Relaxed point defects in TaRbW6S14 (P-6)

Each is one defect in a periodic cell, named by the atoms that it adds and removes. Nearby atoms may have rearranged, and its site needn't be the most stable one. Unless it was free, the lattice is the bulk crystal's, which may come from another functional.

One Ta vacancy (Rb3S42Ta2W18, charge +1), relaxed in r2SCAN+rVV10:
65
Lattice="8.4512 0 -8.5321 -4.2256 7.3189 -8.5321 4.2256 7.3189 8.5321" pbc="T T T"
Rb 4.212 7.313 -12.848
S 6.076 2.741 -10.072
S 5.47 5.886 -10.096
S 2.362 6.959 -10.091
S -0.669 8.009 -10.058
S 4.844 9.112 -10.094
S 7.271 11.212 -10.078
W 5.974 12.573 -8.551
W 7.895 3.178 -8.528
W 4.855 4.144 -8.536
W 1.829 5.193 -8.534
W -1.187 6.208 -8.525
W 7.263 6.312 -8.535
Ta 4.226 7.317 -8.537
W 1.158 8.363 -8.531
W 6.663 9.455 -8.54
W 3.588 10.462 -8.537
S 9.088 1.856 -6.963
S 6.071 2.738 -6.998
S 3.054 3.829 -6.971
S 0.04 4.853 -6.968
S 8.449 4.926 -6.974
S -2.943 5.852 -6.988
S 5.47 5.885 -6.977
S 2.366 6.958 -6.978
S -0.66 8.009 -6.99
S 7.834 8.054 -6.974
S 4.847 9.115 -6.984
S 1.791 10.084 -6.974
S 7.268 11.219 -7.009
S 4.194 12.188 -6.982
S 6.563 14.273 -7.016
Rb 4.227 7.326 -4.276
S 6.011 2.762 -1.561
S 0.001 4.92 -1.556
S 8.408 4.864 -1.568
S 5.455 5.891 -1.564
S 10.754 6.944 -1.569
S 2.367 6.97 -1.565
S -0.614 8.05 -1.566
S 7.81 8.021 -1.567
S 4.848 9.104 -1.562
S 1.835 10.078 -1.563
S 7.278 11.149 -1.567
S 4.26 12.176 -1.562
S 0.622 1.823 -1.525
S 3.028 3.863 -1.55
S 1.28 13.172 -1.541
W 2.386 2.16 0.014
W 4.837 4.166 0
W 1.806 5.234 0.003
W 7.247 6.273 -0.006
Ta 4.222 7.32 0
W 9.61 8.314 -0.009
W 1.187 8.375 -0.001
W 6.659 9.432 -0.003
W 3.624 10.464 0
W 0.68 11.488 -0.007
S 3.037 3.874 1.559
S 5.461 5.894 1.56
S 2.369 6.974 1.567
S 7.816 8.018 1.554
S 4.85 9.101 1.562
S 1.831 10.081 1.559
Rb 4.231 7.316 4.319

One Ta vacancy (Rb3S42Ta2W18, charge +2, atomic moments summing to 0.6 μB), relaxed in r2SCAN+rVV10:
65
Lattice="8.4512 0 -8.5321 -4.2256 7.3189 -8.5321 4.2256 7.3189 8.5321" pbc="T T T"
Rb 4.227 7.281 -12.836
S 6.059 2.76 -10.076
S 5.467 5.892 -10.092
S 2.362 6.963 -10.093
S -0.668 8.007 -10.06
S 4.847 9.119 -10.096
S 7.273 11.212 -10.088
W 5.978 12.566 -8.556
W 7.863 3.205 -8.521
W 4.844 4.152 -8.534
W 1.825 5.195 -8.537
W -1.178 6.2 -8.523
W 7.26 6.306 -8.53
Ta 4.224 7.326 -8.538
W 1.16 8.366 -8.534
W 6.667 9.459 -8.542
W 3.599 10.476 -8.541
S 6.613 14.304 -7.072
S 9.055 1.836 -6.991
S 6.051 2.758 -6.987
S 3.044 3.838 -6.967
S 0.044 4.848 -6.967
S 8.449 4.924 -6.959
S -2.925 5.852 -6.993
S 5.463 5.895 -6.977
S 2.363 6.961 -6.982
S -0.655 8.007 -6.99
S 7.831 8.053 -6.973
S 4.849 9.124 -6.988
S 1.803 10.085 -6.976
S 7.275 11.225 -7.016
S 4.209 12.202 -6.976
Rb 4.22 7.334 -4.274
S 6.018 2.766 -1.561
S 3.018 3.856 -1.555
S -0.001 4.914 -1.561
S 8.416 4.878 -1.579
S 5.456 5.882 -1.558
S 2.365 6.962 -1.558
S -0.615 8.045 -1.565
S 7.805 8.018 -1.576
S 4.852 9.098 -1.557
S 1.839 10.063 -1.568
S 7.273 11.155 -1.569
S 4.259 12.172 -1.568
S 1.288 13.149 -1.554
S 0.589 1.76 -1.452
S 10.773 6.981 -1.54
W 2.403 2.158 0.012
W 4.831 4.153 0.002
W 1.799 5.222 0.006
W 7.257 6.274 -0.005
Ta 4.221 7.315 0.003
W 9.579 8.345 -0.008
W 1.183 8.372 0.001
W 6.666 9.439 -0.002
W 3.624 10.462 -0.002
W 0.689 11.478 -0.021
S 3.026 3.865 1.57
S 5.462 5.886 1.557
S 2.366 6.967 1.567
S 7.811 8.019 1.565
S 4.853 9.101 1.56
S 1.832 10.082 1.56
Rb 4.251 7.302 4.308

One S vacancy (Rb3S41Ta3W18, charge -4), loosely relaxed in r2SCAN+rVV10:
65
Lattice="8.4512 0 -8.5321 -4.2256 7.3189 -8.5321 4.2256 7.3189 8.5321" pbc="T T T"
Rb 4.319 7.445 -12.81
S 5.996 2.737 -10.15
S 5.487 5.874 -10.113
S 2.406 6.952 -10.09
S -0.593 8.019 -10.1
S 4.852 9.117 -10.053
S 7.249 11.157 -10.053
W 7.696 3.27 -8.612
W 4.816 4.1 -8.564
W 7.38 6.282 -8.6
Ta 8.449 0.053 -8.519
W 1.796 5.203 -8.537
W -1.19 6.285 -8.532
Ta 4.265 7.297 -8.524
W 1.198 8.343 -8.523
W 6.68 9.404 -8.505
W 3.615 10.478 -8.486
W 6.033 12.523 -8.482
S 9.037 1.941 -7.031
S 3.019 3.837 -6.975
S -0.007 4.873 -6.967
S 5.573 5.836 -7.016
S -2.983 5.934 -6.954
S 2.399 6.933 -6.968
S -0.623 8.037 -6.98
S 6.052 2.843 -6.938
S 7.87 7.933 -6.947
S 4.857 9.084 -6.945
S 1.795 10.072 -6.943
S 7.282 11.142 -6.932
S 4.231 12.196 -6.918
S 6.605 14.304 -6.94
Rb 4.273 7.197 -4.28
S 0.017 4.877 -1.654
S 0.606 1.838 -1.57
S 3.102 3.829 -1.629
S 2.358 6.94 -1.593
S -0.636 8.04 -1.597
S 4.823 9.085 -1.558
S 1.785 10.114 -1.554
S 7.224 11.139 -1.584
S 4.215 12.198 -1.566
S 1.221 13.249 -1.555
S 6.059 2.77 -1.53
S 8.464 4.877 -1.516
S 5.475 5.891 -1.531
S 10.808 6.957 -1.516
S 7.843 8.001 -1.531
W 1.812 5.09 -0.102
W 2.484 2.155 -0.033
W 4.831 4.155 0.015
W 7.269 6.268 0.043
Ta 4.19 7.297 0.002
W 1.14 8.363 -0.024
W 9.633 8.401 0.024
W 6.642 9.421 0.008
W 3.596 10.477 -0.001
W 0.617 11.518 0.019
S 2.29 6.859 1.518
S 2.982 3.853 1.577
S 5.44 5.893 1.585
S 7.831 8.035 1.591
S 4.816 9.093 1.56
S 1.799 10.078 1.55
Rb 4.099 7.374 4.264

One interstitial Ta atom (Rb3S42Ta4W18, charge +1, atomic moments summing to 2.6 μB), loosely relaxed in r2SCAN+rVV10:
67
Lattice="8.4512 0 -8.5321 -4.2256 7.3189 -8.5321 4.2256 7.3189 8.5321" pbc="T T T"
Rb 4.26 7.359 -12.814
S 6.043 2.776 -10.114
S 5.469 5.903 -10.115
S 2.379 6.984 -10.112
S -0.605 8.047 -10.111
S 4.835 9.126 -10.084
S 7.224 11.17 -10.093
W 7.835 3.169 -8.555
W 4.839 4.166 -8.568
W 1.816 5.209 -8.575
W -1.196 6.294 -8.569
W 7.277 6.286 -8.566
Ta 4.229 7.328 -8.543
W 1.187 8.381 -8.541
W 6.652 9.432 -8.532
W 3.607 10.479 -8.511
W 6.023 12.532 -8.518
S 9.068 1.805 -6.994
S 6.038 2.796 -6.995
S 3.031 3.852 -7.005
S -0.003 4.874 -7.038
S 8.457 4.893 -6.999
S -2.976 5.903 -6.995
S 5.487 5.886 -7.018
S 2.36 6.953 -7.002
S -0.619 8.023 -6.994
S 7.854 8.025 -7
S 4.841 9.097 -6.952
S 1.802 10.099 -6.964
S 7.26 11.161 -6.972
S 6.602 14.294 -6.974
S 4.221 12.204 -6.949
Rb 4.127 6.758 -4.313
Ta 3.581 10.388 -3.135
S 1.731 10.118 -1.654
S 0.619 1.801 -1.574
S 3.043 3.844 -1.573
S 0.004 4.884 -1.591
S 5.494 5.876 -1.554
S 2.359 6.96 -1.595
S 10.813 6.956 -1.558
S -0.641 8.036 -1.59
S 7.859 8.013 -1.566
S 4.885 9.082 -1.64
S 7.271 11.165 -1.604
S 4.24 12.24 -1.648
S 1.225 13.23 -1.594
S 6.044 2.79 -1.549
S 8.45 4.881 -1.54
W 1.173 8.384 -0.056
W 3.608 10.474 -0.061
Ta -0.001 0.014 -0.016
W 2.434 2.116 -0.017
W 4.834 4.169 0.004
W 1.804 5.214 -0.028
W 7.272 6.287 0.01
Ta 4.22 7.314 -0.042
W 9.647 8.382 -0.009
W 6.677 9.446 -0.031
W 0.591 11.508 -0.019
S 3.019 3.849 1.546
S 2.363 6.979 1.514
S 7.844 8.047 1.547
S 4.84 9.12 1.496
S 1.817 10.106 1.495
S 5.454 5.913 1.555
Rb 4.147 7.405 4.244

One interstitial Ta atom (Rb3S42Ta4W18, charge +3), loosely relaxed in r2SCAN+rVV10:
67
Lattice="8.4512 0 -8.5321 -4.2256 7.3189 -8.5321 4.2256 7.3189 8.5321" pbc="T T T"
Rb 4.135 7.053 -12.826
S 7.212 11.887 -10.506
S 4.956 9.102 -10.178
S 5.458 5.824 -10.057
S 2.391 6.954 -10.102
S -0.583 8.045 -10.105
S 6.033 2.797 -10.03
W -1.153 6.281 -8.573
Ta 4.252 7.312 -8.556
W 1.218 8.373 -8.555
W 3.66 10.491 -8.623
W 5.957 12.63 -8.627
W 7.835 3.116 -8.459
W 4.815 4.149 -8.48
W 1.809 5.2 -8.548
W 7.254 6.163 -8.465
W 6.729 9.267 -8.55
S 7.268 11.157 -7.208
S -2.992 5.839 -7.075
S 2.986 3.83 -6.952
S -0.017 4.844 -7.022
S 2.387 6.958 -6.997
S -0.573 8.001 -6.983
S 7.914 7.95 -6.977
S 4.861 9.128 -7.027
S 1.876 10.1 -7.027
S 4.234 12.189 -7.022
S 6.589 14.266 -6.994
S 9.096 1.731 -6.938
S 6.021 2.78 -6.896
S 8.488 4.825 -6.901
S 5.433 5.885 -6.931
Rb 4.278 7.351 -4.293
Ta -0.537 9.82 -2.301
S 1.829 10.009 -1.815
S 6.047 2.776 -1.593
S 8.396 4.933 -1.637
S 5.465 5.885 -1.579
S 2.406 6.874 -1.591
S 10.775 7.143 -1.563
S -0.567 7.622 -1.615
S 4.863 9.097 -1.592
S 4.262 12.219 -1.611
S 1.33 13.301 -1.645
S 0.627 1.805 -1.532
S 3.036 3.81 -1.547
S 0.012 4.774 -1.503
S 7.838 8.05 -1.543
S 7.269 11.144 -1.546
W 0.639 11.503 -0.222
W 1.206 8.306 -0.086
W 3.595 10.483 -0.097
Ta 0.014 0.012 -0.022
W 2.452 2.086 0.017
W 4.852 4.155 -0.014
W 1.823 5.167 0.024
W 7.252 6.288 -0.016
Ta 4.232 7.31 -0.028
W 6.641 9.425 0.002
W 9.614 8.416 0.05
S 1.754 10.117 1.401
S 5.465 5.887 1.548
S 2.384 6.962 1.529
S 4.783 9.141 1.508
S 3.072 3.81 1.574
S 7.797 8.017 1.58
Rb 4.235 7.466 4.236

One interstitial Ta atom (Rb3S42Ta4W18, charge +5), relaxed in r2SCAN+rVV10:
67
Lattice="8.4512 0 -8.5321 -4.2256 7.3189 -8.5321 4.2256 7.3189 8.5321" pbc="T T T"
Rb 4.075 7.108 -12.826
S 4.778 9.116 -10.179
S 7.119 11.357 -10.233
S 6.034 2.768 -10.074
S 5.437 5.824 -10.093
S 2.362 6.965 -10.075
S -0.599 8.038 -10.076
W 6.641 9.446 -8.691
W 7.264 6.185 -8.562
W -1.183 6.271 -8.557
Ta 4.234 7.333 -8.567
W 3.609 10.485 -8.558
W 5.958 12.573 -8.561
W 7.831 3.13 -8.511
W 4.83 4.14 -8.514
W 1.821 5.21 -8.515
W 1.195 8.376 -8.516
S 7.844 8.051 -7.111
S 4.895 9.113 -7.05
S 7.278 11.139 -7.104
S 9.064 1.746 -6.964
S 0.002 4.883 -6.971
S 8.458 4.873 -6.966
S -2.995 5.837 -7.045
S 5.49 5.886 -7
S 2.405 6.973 -6.969
S -0.611 8.006 -6.97
S 1.822 10.102 -6.968
S 4.222 12.193 -6.965
S 6.583 14.257 -6.992
S 6.038 2.772 -6.94
S 3.033 3.836 -6.944
Rb 4.459 7.269 -4.295
Ta -0.002 9.75 -2.553
S 2.399 6.891 -1.651
S -0.719 7.792 -1.704
S 2.049 10.125 -1.702
S 1.274 13.264 -1.652
S 6.016 2.785 -1.55
S 3.035 3.813 -1.55
S 0.009 4.79 -1.579
S 8.378 4.913 -1.579
S 10.784 7.011 -1.567
S 4.91 9.105 -1.568
S 4.293 12.243 -1.572
S 0.624 1.784 -1.54
S 5.465 5.88 -1.543
S 7.84 8.024 -1.54
S 7.263 11.149 -1.539
W 1.178 8.34 -0.165
W 0.627 11.493 -0.158
W 2.431 2.1 0.019
W 4.829 4.161 0.018
W 1.796 5.2 -0.027
W 7.25 6.287 0.019
Ta 4.209 7.318 -0.034
W 9.631 8.384 0.02
W 6.674 9.422 0.019
W 3.688 10.504 -0.033
Ta 0.002 14.617 -0.031
S 1.778 10.076 1.417
S 2.333 6.996 1.48
S 4.833 9.121 1.534
S 3.019 3.843 1.567
S 5.435 5.911 1.567
S 7.841 8.021 1.589
Rb 4.122 7.554 4.238

One interstitial Ta atom (Rb3S42Ta4W18, charge -1, atomic moments summing to 2.5 μB), relaxed in r2SCAN+rVV10:
67
Lattice="8.4512 0 -8.5321 -4.2256 7.3189 -8.5321 4.2256 7.3189 8.5321" pbc="T T T"
Rb 4.577 7.445 -12.832
S 2.382 6.933 -10.263
S 6.038 2.735 -10.108
S 5.469 5.856 -10.13
S -0.637 8.005 -10.139
S 4.834 9.105 -10.096
S 7.234 11.138 -10.086
W 4.833 4.135 -8.563
W 1.786 5.163 -8.622
W 7.258 6.256 -8.552
Ta 4.209 7.28 -8.583
W 7.822 3.141 -8.547
W -1.183 6.304 -8.531
W 1.133 8.32 -8.546
W 6.645 9.399 -8.533
W 3.592 10.449 -8.533
W 6.016 12.502 -8.516
Ta 8.438 14.617 -8.526
S 9.061 1.786 -6.995
S 6.023 2.765 -6.986
S 3.003 3.826 -7.039
S 0.007 4.856 -7.038
S 8.435 4.863 -6.986
S -2.984 5.86 -6.982
S 5.444 5.87 -7.008
S 2.346 6.896 -7.046
S -0.635 8.013 -6.969
S 7.832 7.993 -6.983
S 4.817 9.058 -6.995
S 1.782 10.051 -6.99
S 7.245 11.127 -6.965
S 4.213 12.167 -6.957
S 6.591 14.256 -6.95
Rb 4.187 7.295 -4.295
Ta 5.986 12.397 -3.136
S 7.299 11.062 -1.694
S 4.131 12.161 -1.73
S 0.602 1.763 -1.566
S 6.017 2.742 -1.557
S 3.02 3.819 -1.574
S -0.008 4.858 -1.579
S 8.445 4.853 -1.552
S 5.463 5.863 -1.568
S 2.357 6.932 -1.574
S 10.812 6.926 -1.55
S -0.627 8.006 -1.573
S 7.842 7.975 -1.564
S 4.829 9.07 -1.592
S 1.776 10.07 -1.583
S 1.228 13.197 -1.553
W 2.424 2.087 -0.019
W 4.819 4.142 -0.007
W 1.788 5.183 -0.013
W 7.258 6.247 0.004
Ta 4.217 7.293 -0.016
W 9.634 8.345 0.001
W 1.175 8.35 -0.014
W 6.641 9.387 -0.027
W 3.588 10.44 -0.039
W 0.594 11.453 -0.007
S 3.014 3.815 1.546
S 2.36 6.937 1.544
S 4.826 9.091 1.534
S 1.806 10.073 1.541
S 5.45 5.868 1.556
S 7.826 8.005 1.552
Rb 4.229 7.31 4.259

One interstitial Ta atom (Rb3S42Ta4W18, charge -3, atomic moments summing to 2.5 μB), relaxed in r2SCAN+rVV10:
67
Lattice="8.4512 0 -8.5321 -4.2256 7.3189 -8.5321 4.2256 7.3189 8.5321" pbc="T T T"
Ta 4.217 7.316 -17.053
Rb 4.364 7.332 -12.793
S 6.024 2.766 -10.098
S 5.473 5.877 -10.093
S 2.377 6.969 -10.092
S -0.603 8.025 -10.087
S 4.835 9.127 -10.084
S 7.235 11.17 -10.147
W 7.314 6.25 -8.551
W 7.825 3.152 -8.546
W 4.818 4.149 -8.54
W 1.807 5.212 -8.536
W -1.175 6.281 -8.534
Ta 4.239 7.325 -8.538
W 1.19 8.371 -8.512
W 6.677 9.475 -8.544
W 3.586 10.48 -8.521
W 6.021 12.526 -8.53
S 9.058 1.791 -6.971
S 6.029 2.778 -6.98
S 3.017 3.832 -6.973
S -0.009 4.863 -6.986
S 8.431 4.862 -6.972
S -2.987 5.867 -6.98
S 5.489 5.881 -7.005
S 2.39 6.957 -6.957
S 7.876 8.032 -7.049
S 4.853 9.117 -6.983
S 7.229 11.162 -6.951
S 4.219 12.201 -6.964
S 6.587 14.278 -6.961
S -0.605 8.014 -6.947
S 1.798 10.095 -6.948
Rb 4.594 7.32 -4.318
Ta 1.182 8.384 -3.08
S -0.732 8.013 -1.879
S 2.441 6.897 -1.784
S 1.829 10.181 -1.777
S 0.618 1.772 -1.559
S 6.023 2.768 -1.554
S 3.015 3.826 -1.551
S -0.004 4.857 -1.613
S 8.444 4.877 -1.555
S 5.474 5.87 -1.559
S 10.814 6.959 -1.554
S 7.83 8.02 -1.561
S 4.838 9.113 -1.6
S 7.243 11.16 -1.574
S 4.235 12.219 -1.577
S 1.225 13.203 -1.542
Ta 4.199 7.328 -0.05
W 1.179 8.378 -0.117
W 2.436 2.093 0.011
W 4.825 4.154 0.001
W 1.745 5.195 -0.004
W 7.262 6.279 0.003
W 9.628 8.37 0.002
W 6.643 9.429 -0.011
W 3.602 10.47 -0.04
W 0.533 11.453 0.004
S 5.437 5.906 1.541
S 2.322 6.986 1.481
S 4.814 9.096 1.53
S 1.786 10.053 1.486
S 3.012 3.847 1.56
S 7.821 8.031 1.558
Rb 4.151 7.27 4.242

One interstitial Ta atom (Rb3S42Ta4W18, charge +2, atomic moments summing to 2 μB), loosely relaxed in r2SCAN+rVV10:
67
Lattice="8.4512 0 -8.5321 -4.2256 7.3189 -8.5321 4.2256 7.3189 8.5321" pbc="T T T"
Rb 4.278 7.377 -12.816
S 6.045 2.777 -10.121
S 5.471 5.907 -10.109
S 2.389 6.995 -10.106
S -0.594 8.062 -10.117
S 4.837 9.128 -10.072
S 7.216 11.166 -10.097
W 7.834 3.165 -8.557
W 4.841 4.164 -8.572
W 1.823 5.217 -8.574
W -1.186 6.302 -8.588
W 7.276 6.277 -8.557
Ta 4.234 7.33 -8.532
W 1.191 8.384 -8.535
W 6.656 9.431 -8.526
W 3.61 10.482 -8.502
W 6.023 12.535 -8.522
S 9.067 1.796 -7.003
S 6.037 2.79 -6.999
S 3.032 3.839 -7.015
S -0.002 4.882 -7.041
S 8.455 4.881 -6.991
S -2.973 5.897 -7.014
S 5.487 5.878 -7.011
S 2.362 6.955 -6.996
S -0.62 8.019 -6.997
S 7.852 8.019 -6.992
S 1.806 10.102 -6.954
S 7.277 11.169 -6.986
S 6.606 14.295 -6.984
S 4.846 9.103 -6.938
S 4.225 12.21 -6.946
Rb 4.066 6.64 -4.301
Ta 3.536 10.468 -3.123
S 0.624 1.804 -1.578
S 3.047 3.844 -1.567
S 0.004 4.88 -1.586
S 2.354 6.945 -1.583
S 10.809 6.952 -1.567
S -0.643 8.027 -1.577
S 7.859 8.009 -1.575
S 4.849 9.081 -1.649
S 1.761 10.08 -1.613
S 7.276 11.174 -1.612
S 4.265 12.269 -1.644
S 1.235 13.235 -1.618
S 6.049 2.794 -1.54
S 8.446 4.879 -1.538
S 5.493 5.873 -1.548
W 6.668 9.45 -0.056
W 3.61 10.488 -0.066
W 2.435 2.115 -0.018
W 4.835 4.169 0.014
W 1.801 5.205 -0.02
W 7.271 6.29 0.011
Ta 4.215 7.307 -0.039
W 1.176 8.358 -0.041
W 9.648 8.383 -0.018
W 0.603 11.512 -0.049
S 2.365 6.968 1.526
S 7.839 8.058 1.534
S 4.839 9.126 1.482
S 1.813 10.107 1.49
S 3.018 3.841 1.553
S 5.455 5.917 1.562
Rb 4.12 7.461 4.241
Ta 4.227 7.329 8.501

One interstitial Ta atom (Rb3S42Ta4W18, charge +4, atomic moments summing to 0.7 μB), loosely relaxed in r2SCAN+rVV10:
67
Lattice="8.4512 0 -8.5321 -4.2256 7.3189 -8.5321 4.2256 7.3189 8.5321" pbc="T T T"
Rb 4.108 7.155 -12.827
S 7.143 11.337 -10.262
S 4.773 9.113 -10.167
S 6.033 2.769 -10.079
S 5.437 5.83 -10.097
S 2.361 6.964 -10.081
S -0.598 8.04 -10.08
W 6.639 9.45 -8.686
W 7.265 6.183 -8.561
W -1.178 6.277 -8.555
Ta 4.227 7.327 -8.565
W 3.605 10.482 -8.553
W 5.972 12.563 -8.573
W 7.832 3.132 -8.518
W 4.827 4.141 -8.52
W 1.822 5.21 -8.52
W 1.194 8.375 -8.518
S 7.835 8.052 -7.101
S 7.273 11.139 -7.099
S 9.064 1.754 -6.965
S 3.03 3.832 -6.951
S 0.005 4.887 -6.973
S 8.463 4.864 -6.966
S -2.993 5.847 -7.04
S 5.483 5.885 -7
S 2.399 6.97 -6.968
S -0.609 8.011 -6.968
S 4.891 9.111 -7.048
S 1.819 10.102 -6.967
S 4.229 12.195 -6.974
S 6.585 14.252 -6.996
S 6.035 2.77 -6.95
Rb 4.444 7.27 -4.294
Ta -0.017 9.703 -2.615
S -0.731 7.804 -1.668
S 6.016 2.784 -1.552
S 3.037 3.814 -1.554
S 0.012 4.794 -1.583
S 8.384 4.904 -1.582
S 2.387 6.912 -1.632
S 10.794 7.007 -1.575
S 4.904 9.102 -1.577
S 2.001 10.134 -1.64
S 4.288 12.244 -1.575
S 1.27 13.263 -1.635
S 0.625 1.784 -1.547
S 5.463 5.88 -1.547
S 7.842 8.023 -1.547
S 7.26 11.147 -1.546
W 1.18 8.373 -0.133
W 0.626 11.492 -0.135
W 2.433 2.1 0.015
W 4.828 4.163 0.015
W 1.795 5.191 -0.025
W 7.253 6.284 0.011
Ta 4.219 7.323 -0.029
W 9.635 8.38 0.012
W 6.672 9.418 0.012
W 3.693 10.505 -0.038
S 1.796 10.093 1.439
S 2.332 6.989 1.48
S 4.836 9.116 1.538
S 3.02 3.842 1.567
S 5.442 5.91 1.565
S 7.843 8.018 1.579
Rb 4.135 7.519 4.235
Ta 4.225 7.308 8.506

One interstitial Ta atom (Rb3S42Ta4W18, charge -2, atomic moments summing to 1.9 μB), relaxed in r2SCAN+rVV10:
67
Lattice="8.4512 0 -8.5321 -4.2256 7.3189 -8.5321 4.2256 7.3189 8.5321" pbc="T T T"
Ta 4.214 7.315 -17.047
Rb 4.274 7.311 -12.793
S 6.023 2.763 -10.098
S 5.469 5.878 -10.101
S 2.373 6.969 -10.085
S -0.606 8.025 -10.072
S 4.835 9.125 -10.087
S 7.234 11.174 -10.139
W 7.306 6.225 -8.554
W 7.824 3.142 -8.542
W 4.822 4.152 -8.543
W 1.808 5.211 -8.532
W -1.18 6.278 -8.525
Ta 4.24 7.323 -8.541
W 1.193 8.371 -8.508
W 6.673 9.475 -8.544
W 3.589 10.479 -8.521
W 6.018 12.527 -8.53
S 7.892 8.023 -7.079
S 9.054 1.786 -6.962
S 6.023 2.776 -6.979
S 3.021 3.829 -6.977
S -0.007 4.862 -6.984
S 8.43 4.857 -6.973
S -2.989 5.869 -6.971
S 5.487 5.88 -7.005
S 2.395 6.956 -6.958
S 4.856 9.115 -6.986
S 1.799 10.1 -6.951
S 7.23 11.161 -6.956
S 4.216 12.201 -6.964
S 6.579 14.277 -6.961
S -0.606 8.014 -6.943
Rb 4.629 7.318 -4.319
Ta 1.24 8.406 -3.065
S 2.448 6.866 -1.795
S -0.701 8.008 -1.841
S 1.841 10.215 -1.785
S 0.617 1.766 -1.553
S -0.007 4.842 -1.608
S 8.442 4.877 -1.554
S 5.475 5.87 -1.558
S 10.812 6.96 -1.551
S 7.829 8.018 -1.561
S 4.838 9.118 -1.606
S 7.245 11.161 -1.572
S 4.237 12.228 -1.573
S 6.022 2.769 -1.548
S 3.014 3.816 -1.549
S 1.226 13.212 -1.539
W 1.197 8.404 -0.154
Ta 4.2 7.335 -0.056
W 2.429 2.095 0.02
W 4.819 4.158 0.002
W 1.74 5.178 -0.001
W 7.259 6.279 0.004
W 9.625 8.369 0.002
W 6.641 9.428 -0.014
W 3.603 10.475 -0.045
W 0.54 11.463 0.006
S 5.431 5.911 1.539
S 2.311 6.992 1.458
S 4.813 9.097 1.527
S 1.789 10.054 1.478
S 3.012 3.846 1.566
S 7.818 8.03 1.556
Rb 4.133 7.293 4.238

One interstitial Ta atom (Rb3S42Ta4W18, charge -4, atomic moments summing to 1.8 μB), relaxed in r2SCAN+rVV10:
67
Lattice="8.4512 0 -8.5321 -4.2256 7.3189 -8.5321 4.2256 7.3189 8.5321" pbc="T T T"
Rb 4.399 7.325 -12.793
S 7.237 11.16 -10.162
S 6.027 2.764 -10.097
S 5.469 5.868 -10.086
S 2.377 6.97 -10.091
S -0.601 8.016 -10.084
S 4.832 9.127 -10.083
W 7.318 6.256 -8.551
W 7.825 3.155 -8.545
W 4.818 4.142 -8.531
W 1.809 5.217 -8.526
W -1.165 6.266 -8.529
Ta 4.239 7.324 -8.536
W 1.19 8.374 -8.51
W 6.691 9.463 -8.549
W 3.58 10.483 -8.519
W 6.023 12.519 -8.534
Ta 8.448 14.629 -8.522
S 9.062 1.79 -6.973
S 6.037 2.775 -6.973
S 3.019 3.837 -6.96
S 0.004 4.869 -6.963
S 8.429 4.864 -6.968
S -2.984 5.851 -6.985
S 5.489 5.883 -6.999
S 2.394 6.966 -6.951
S 7.875 8.03 -7.039
S 4.86 9.12 -6.988
S 7.24 11.155 -6.964
S 4.224 12.198 -6.961
S 6.591 14.271 -6.962
S -0.606 8.012 -6.947
S 1.795 10.099 -6.943
Rb 4.586 7.344 -4.311
Ta 1.149 8.375 -3.082
S -0.756 7.98 -1.908
S 1.818 10.196 -1.891
S 2.428 6.906 -1.814
S 0.622 1.772 -1.557
S 6.018 2.774 -1.555
S 3.014 3.833 -1.55
S -0.006 4.86 -1.618
S 8.44 4.878 -1.555
S 10.815 6.958 -1.553
S 7.827 8.021 -1.554
S 4.841 9.131 -1.59
S 7.242 11.161 -1.565
S 4.24 12.205 -1.572
S 5.461 5.898 -1.542
S 1.233 13.203 -1.546
W 1.146 8.361 -0.14
W 2.441 2.096 0.012
W 4.822 4.161 0.004
W 1.736 5.197 -0.005
W 7.265 6.279 0.01
Ta 4.185 7.37 -0.028
W 9.629 8.371 0.007
W 6.649 9.433 0.002
W 3.625 10.477 -0.004
W 0.541 11.436 -0.019
S 5.431 5.917 1.542
S 2.304 6.992 1.481
S 1.783 10.029 1.467
S 3.013 3.851 1.563
S 7.827 8.028 1.568
S 4.83 9.101 1.555
Rb 4.142 7.256 4.241

One interstitial W atom (Rb3S42Ta3W19, charge +2), loosely relaxed in r2SCAN+rVV10:
67
Lattice="8.4512 0 -8.5321 -4.2256 7.3189 -8.5321 4.2256 7.3189 8.5321" pbc="T T T"
Rb 4.267 7.382 -12.822
S 6.048 2.801 -10.123
S 5.474 5.926 -10.12
S 2.386 7.004 -10.116
S -0.601 8.067 -10.11
S 4.846 9.146 -10.101
S 7.238 11.187 -10.108
W 7.839 3.186 -8.561
W 4.843 4.19 -8.577
W 1.825 5.231 -8.579
W -1.194 6.316 -8.568
W 7.277 6.301 -8.566
Ta 4.239 7.355 -8.55
W 1.195 8.399 -8.545
W 6.66 9.45 -8.547
W 3.618 10.5 -8.531
W 6.03 12.552 -8.539
S 9.067 1.818 -6.997
S 6.039 2.813 -7.006
S 3.03 3.841 -7.034
S 0.017 4.923 -6.999
S 8.459 4.909 -7.001
S -2.976 5.915 -6.995
S 5.482 5.92 -7.011
S 2.383 6.986 -6.999
S -0.606 8.049 -6.992
S 7.854 8.044 -7.01
S 4.849 9.125 -6.964
S 1.817 10.122 -6.978
S 7.265 11.182 -6.995
S 4.23 12.225 -6.974
S 6.603 14.31 -6.99
Rb 3.694 5.525 -4.304
W 3.616 10.529 -2.968
S 0.625 1.817 -1.579
S 6.048 2.807 -1.561
S 3.039 3.845 -1.558
S 0.004 4.901 -1.594
S 8.458 4.899 -1.565
S 5.49 5.906 -1.576
S 2.376 6.98 -1.606
S 10.82 6.976 -1.572
S -0.625 8.049 -1.591
S 7.867 8.028 -1.592
S 4.824 9.112 -1.602
S 1.834 10.141 -1.578
S 7.271 11.183 -1.614
S 4.22 12.222 -1.566
S 1.241 13.249 -1.602
W 1.191 8.386 -0.054
W 6.667 9.449 -0.067
Ta 0.006 0.027 -0.024
W 2.433 2.126 -0.012
W 4.844 4.189 -0.005
W 1.804 5.235 -0.032
W 7.276 6.303 -0.015
Ta 4.225 7.323 -0.04
W 9.651 8.402 -0.026
W 3.627 10.494 0.021
W 0.609 11.527 -0.041
S 3.025 3.869 1.54
S 5.473 5.922 1.546
S 2.365 6.99 1.517
S 7.848 8.058 1.521
S 4.867 9.112 1.524
S 1.797 10.116 1.523
Rb 4.133 7.383 4.244
